Relaxed structures from a DFT study of the CsCl-type NiAl(110) / about 10 Å of melt-quenched W2C / CsCl-type NiAl(110) junction

They can include metastable forms and reference structures, such as a clean host or a free molecule. Learned potentials proposed many of the starting structures, and made any amorphous part.

One of the parted halves (48 Al, 24 C, 48 Ni and 48 W atoms), relaxed in r2SCAN with the first 32 atoms held:
168
Lattice="9.9204 0 0 3.3068 9.353 0 0 0 42" pbc="T T F"
Ni 1.112 1.163 32.81
Al 3.592 1.163 32.81
Ni 6.072 1.163 32.81
Al 8.552 1.163 32.81
Al 1.938 3.501 32.81
Ni 4.418 3.501 32.81
Al 6.899 3.501 32.81
Ni 9.379 3.501 32.81
Ni 2.765 5.839 32.81
Al 5.245 5.839 32.81
Ni 7.725 5.839 32.81
Al 10.205 5.839 32.81
Al 3.592 8.177 32.81
Ni 6.072 8.177 32.81
Al 8.552 8.177 32.81
Ni 11.032 8.177 32.81
Ni 2.765 2.332 34.835
Al 5.245 2.332 34.835
Ni 7.725 2.332 34.835
Al 10.205 2.332 34.835
Al 3.592 4.67 34.835
Ni 6.072 4.67 34.835
Al 8.552 4.67 34.835
Ni 11.032 4.67 34.835
Ni 4.418 7.008 34.835
Al 6.899 7.008 34.835
Ni 9.379 7.008 34.835
Al 11.859 7.008 34.835
Al 5.245 9.347 34.835
Ni 7.725 9.347 34.835
Al 10.205 9.347 34.835
Ni 12.685 9.347 34.835
Al 4.111 1.061 14.334
Al 8.85 8.154 14.257
Al 9 1.21 14.402
Al 7.667 3.56 14.374
Ni 1.575 1.13 14.514
Ni 10.214 3.428 14.543
Ni 6.208 8.31 14.638
Al 2.769 3.256 14.732
Al 5.884 5.636 14.659
Ni 11.263 8.263 14.682
Al 11.229 5.812 14.765
Al 3.769 8.289 14.923
Ni 6.462 0.989 15.045
Ni 5.283 3.319 14.963
Ni 3.741 5.39 15.514
Ni 7.628 6.698 15.693
W 9.217 4.715 16.533
C 7.145 4.967 16.627
W 2.58 0.36 16.666
W 10.401 2.221 16.691
W 8.302 0.234 16.825
C 10.876 5.849 16.819
W 9.749 7.623 16.781
W 4.576 1.99 16.902
W 7.277 2.748 16.941
C 6.226 0.668 16.985
W 5.194 7.228 17.018
C 7.216 8.073 17.016
W 2.56 7.118 17.067
W 2.263 4.19 17.185
W 5.324 4.571 17.662
C 9.007 1.877 18.105
W 7.629 6.375 18.239
C 3.692 3.353 18.411
W 8.303 9.164 18.58
W 3.672 9.319 18.657
C 6.649 3.391 18.895
C 5.582 6.326 18.86
C 9.362 7.327 18.865
W 2.377 1.803 18.975
W 10.715 5.567 18.956
W 8.775 3.788 19.208
W 7.501 1.381 19.463
W 3.602 6.486 19.463
W 11.128 8.174 19.481
W 4.987 2.397 19.764
C 10.844 3.55 19.828
W 6.06 8.152 19.892
C 3.773 0.66 20.084
C 9.156 0.261 20.363
W 6.357 5.121 20.417
W 2.827 4.184 20.454
W 8.816 6.839 20.825
W 10.253 1.879 20.973
C 8.246 4.831 21.093
C 6.429 1.741 21.338
W 5.223 0.04 21.639
W 3.867 8.431 21.591
W 10.172 4.535 21.701
W 2.714 1.131 21.813
W 11.459 6.793 21.854
W 7.945 0.328 22.058
W 7.701 3.16 22.122
W 5.034 3.15 22.233
W 4.302 5.84 22.166
C 2.309 4.821 22.415
W 6.504 7.56 22.482
C 9.951 8.096 22.572
C 9.692 2.725 22.785
C 5.213 9.014 23.167
C 7.967 6.474 23.349
C 3.428 2.314 23.351
W 10.15 0.775 23.87
W 1.559 3.198 23.866
W 6.496 5.067 23.98
C 8.195 0.967 24.119
W 6.315 1.466 24.333
C 4.518 5.551 24.256
W 9.498 5.645 24.308
W 2.481 5.663 24.341
W 3.297 0.531 24.447
W 8.612 8.227 24.386
W 11.356 8.192 24.376
W 8.589 3.142 24.567
W 4.429 7.656 24.622
W 4.332 3.482 24.802
C 6.504 3.371 25.355
C 2.366 3.824 25.645
Al 10.272 2.291 26.532
Ni 10.924 4.814 26.545
Al 6.83 7.041 26.53
Ni 9.406 7.05 26.581
Ni 12.762 9.288 26.599
Ni 2.893 2.194 26.667
Al 8.469 4.765 26.709
Al 11.916 7.046 26.749
Al 5.257 9.292 26.706
Ni 7.821 9.323 26.685
Al 10.262 9.333 26.656
Ni 7.663 2.345 26.793
Ni 5.971 4.691 26.772
Al 5.277 2.26 26.895
Al 3.547 4.774 26.995
Ni 4.43 6.991 27.035
Ni 1.131 1.206 28.628
Ni 9.386 3.493 28.632
Al 8.591 1.145 28.702
Al 1.909 3.516 28.741
Al 10.186 5.845 28.703
Ni 7.687 5.857 28.707
Al 8.56 8.152 28.714
Al 3.604 1.121 28.767
Ni 6.134 1.116 28.766
Ni 4.404 3.482 28.838
Al 6.904 3.506 28.804
Ni 6.091 8.151 28.787
Ni 11.029 8.166 28.762
Al 3.583 8.255 28.81
Al 5.268 5.813 28.879
Ni 2.748 5.921 28.878
Al 10.211 2.347 30.738
Al 8.56 4.656 30.746
Al 1.933 0.018 30.768
Ni 9.364 0.022 30.808
Ni 2.767 2.339 30.78
Al 5.253 2.297 30.799
Ni 7.737 2.306 30.789
Ni 6.075 4.633 30.829
Al 3.585 4.671 30.821
Ni 11.038 4.702 30.77
Ni 4.405 7.036 30.824
Al 6.903 6.993 30.795
Ni 9.363 6.991 30.781
Al 11.834 7.039 30.823
Ni 7.719 9.316 30.78
Al 10.201 9.332 30.791

One of the parted halves (32 Al and 32 Ni atoms), relaxed in r2SCAN with the first 32 atoms held:
64
Lattice="9.9204 0 0 3.3068 9.353 0 0 0 42" pbc="T T F"
Ni 1.653 1.169 6.5
Al 4.133 1.169 6.5
Ni 6.614 1.169 6.5
Al 9.094 1.169 6.5
Al 2.48 3.507 6.5
Ni 4.96 3.507 6.5
Al 7.44 3.507 6.5
Ni 9.92 3.507 6.5
Ni 3.307 5.846 6.5
Al 5.787 5.846 6.5
Ni 8.267 5.846 6.5
Al 10.747 5.846 6.5
Al 4.133 8.184 6.5
Ni 6.614 8.184 6.5
Al 9.094 8.184 6.5
Ni 11.574 8.184 6.5
Ni 0 0 8.525
Al 2.48 0 8.525
Ni 4.96 0 8.525
Al 7.44 0 8.525
Al 0.827 2.338 8.525
Ni 3.307 2.338 8.525
Al 5.787 2.338 8.525
Ni 8.267 2.338 8.525
Ni 1.653 4.676 8.525
Al 4.133 4.676 8.525
Ni 6.614 4.676 8.525
Al 9.094 4.676 8.525
Al 2.48 7.015 8.525
Ni 4.96 7.015 8.525
Al 7.44 7.015 8.525
Ni 9.92 7.015 8.525
Ni 1.653 1.169 10.52
Al 4.133 1.169 10.55
Ni 6.613 1.169 10.52
Al 9.093 1.169 10.55
Al 2.48 3.507 10.55
Ni 4.96 3.507 10.52
Al 7.44 3.507 10.55
Ni 9.92 3.507 10.52
Ni 3.307 5.845 10.52
Al 5.787 5.845 10.55
Ni 8.267 5.845 10.52
Al 10.747 5.845 10.55
Al 4.133 8.184 10.55
Ni 6.613 8.184 10.52
Al 9.093 8.184 10.55
Ni 11.574 8.184 10.52
Ni 4.959 0 12.459
Ni 9.919 0 12.459
Ni 3.306 2.338 12.459
Ni 8.266 2.338 12.459
Ni 1.653 4.676 12.459
Ni 6.613 4.676 12.459
Ni 4.96 7.014 12.459
Ni 9.92 7.014 12.459
Al 2.479 0 12.644
Al 7.44 0 12.644
Al 0.826 2.338 12.644
Al 5.786 2.338 12.644
Al 4.133 4.676 12.644
Al 9.093 4.676 12.644
Al 2.48 7.014 12.644
Al 7.44 7.015 12.644

One of the parted halves (48 Al, 24 C, 48 Ni and 48 W atoms), relaxed in r2SCAN with the first 32 atoms held:
168
Lattice="9.9204 0 0 3.3068 9.353 0 0 0 42" pbc="T T F"
Al 2.432 0.309 32.944
Ni 4.913 0.309 32.944
Al 7.393 0.309 32.944
Ni 9.873 0.309 32.944
Ni 3.259 2.648 32.944
Al 5.739 2.648 32.944
Ni 8.219 2.648 32.944
Al 10.699 2.648 32.944
Al 4.086 4.986 32.944
Ni 6.566 4.986 32.944
Al 9.046 4.986 32.944
Ni 11.526 4.986 32.944
Ni 4.913 7.324 32.944
Al 7.393 7.324 32.944
Ni 9.873 7.324 32.944
Al 12.353 7.324 32.944
Ni 1.606 1.479 34.969
Al 4.086 1.479 34.969
Ni 6.566 1.479 34.969
Al 9.046 1.479 34.969
Al 2.432 3.817 34.969
Ni 4.913 3.817 34.969
Al 7.393 3.817 34.969
Ni 9.873 3.817 34.969
Ni 3.259 6.155 34.969
Al 5.739 6.155 34.969
Ni 8.219 6.155 34.969
Al 10.699 6.155 34.969
Al 4.086 8.493 34.969
Ni 6.566 8.493 34.969
Al 9.046 8.493 34.969
Ni 11.526 8.493 34.969
Al 4.252 1.386 14.448
Ni 8.434 6.042 14.405
Al 5.942 6.1 14.393
Al 4.379 8.32 14.433
Al 7.425 3.59 14.541
Ni 4.893 3.884 14.606
Al 10.857 6.02 14.623
Al 9.21 8.426 14.628
Al 9.652 1.505 14.728
Al 2.214 3.559 14.722
Ni 11.769 8.276 14.718
Ni 6.843 8.283 14.828
Ni 2.097 1.024 15.128
Ni 3.553 6.055 15.278
Ni 9.775 3.919 15.358
Ni 6.105 1.927 15.728
C 8.238 4.959 15.961
C 11.97 6.999 16.11
C 1.813 0.02 16.767
W 3.858 3.103 16.759
W 6.328 4.476 16.831
C 4.307 5.245 16.832
W 7.978 6.904 16.768
W 12.963 8.997 16.818
W 10.141 9.164 16.967
W 3.842 0.361 17.143
W 8.405 2.012 17.083
W 1.225 2.293 17.133
W 5.36 7.199 17.122
W 1.954 5.087 17.296
C 11.576 7.498 17.431
W 9.203 4.565 17.865
C 8.664 8.387 18.181
W 5.858 2.199 18.27
C 7.463 3.529 18.293
C 9.661 1.347 18.785
W 10.083 6.919 18.805
W 1.461 0.097 18.918
W 4.232 4.783 19.061
C 5.302 6.654 19.098
W 3.067 7.201 19.058
C 10.899 4.998 19.199
W 7.175 7.748 19.458
W 3.445 1.717 19.595
W 1.07 2.996 19.696
W 6.763 5.04 19.68
W 6.305 0.121 19.871
W 8.276 2.564 19.94
C 11.296 7.874 20.241
C 6.165 9.19 20.489
C 3.513 3.778 20.643
W 9.169 0.092 20.783
W 5.446 2.666 20.94
W 9.471 5.137 20.875
W 4.912 7.453 20.983
W 2.163 6.075 21.57
W 4.515 0.197 21.831
W 1.724 0.755 21.912
W 7.488 6.661 22.021
W 10.125 7.823 22.14
C 11.014 4.444 22.22
W 4.884 5.049 22.16
W 7.366 1.259 22.329
W 7.33 3.995 22.279
C 3.646 8.517 22.269
W 9.81 2.742 22.351
W 2.815 3.034 22.387
C 3.329 5.908 23.277
C 5.909 0.167 23.355
W 4.756 7.416 23.689
W 9.667 5.369 23.758
W 9.723 0.401 23.875
C 5.841 4.041 23.939
W 5.281 2.119 24.029
C 10.123 7.355 24.27
W 2.784 0.589 24.438
W 8.131 8.041 24.369
C 3.309 2.583 24.495
W 6.828 5.678 24.546
W 8.134 2.927 24.621
W 1.223 2.923 24.747
W 3.814 4.533 24.746
W 12.064 6.872 24.661
W 10.638 9.347 24.813
C 11.448 4.949 25.184
C 6.136 7.754 25.183
C 0.983 0.922 25.437
C 8.513 4.812 25.506
Al 4.115 8.42 26.411
Al 9.123 1.403 26.637
Ni 6.59 1.703 26.643
Al 4.207 1.539 26.736
Ni 9.718 3.855 26.847
Ni 8.238 6.262 26.818
Al 10.698 6.111 26.938
Al 5.67 6.216 26.863
Ni 11.669 8.308 26.945
Ni 6.702 8.51 26.862
Al 9.162 8.566 26.908
Ni 1.785 1.453 27.017
Al 2.402 3.837 27.022
Ni 4.883 3.937 27.033
Al 7.299 3.945 26.982
Ni 3.293 6.159 26.977
Ni 9.921 0.281 28.746
Ni 4.94 0.321 28.849
Al 7.442 0.324 28.811
Ni 8.249 2.622 28.837
Ni 4.903 7.385 28.81
Al 2.48 0.281 28.933
Ni 3.276 2.592 28.891
Al 5.764 2.632 28.882
Al 10.686 2.636 28.886
Ni 6.509 5.032 28.948
Al 9.012 4.998 28.913
Al 7.394 7.342 28.904
Ni 9.858 7.325 28.898
Al 4.052 5.012 28.985
Ni 11.487 4.988 28.959
Al 12.363 7.309 28.974
Ni 1.608 1.472 30.931
Al 4.104 1.465 30.921
Ni 6.599 1.469 30.888
Al 9.064 1.464 30.879
Al 2.438 3.799 30.93
Ni 4.923 3.803 30.922
Al 7.402 3.804 30.911
Ni 9.885 3.809 30.921
Al 5.71 6.176 30.93
Ni 8.191 6.16 30.92
Al 10.674 6.165 30.942
Al 4.075 8.503 30.898
Ni 6.549 8.481 30.946
Al 9.04 8.503 30.91
Ni 11.511 8.508 30.939
Ni 3.234 6.161 30.985
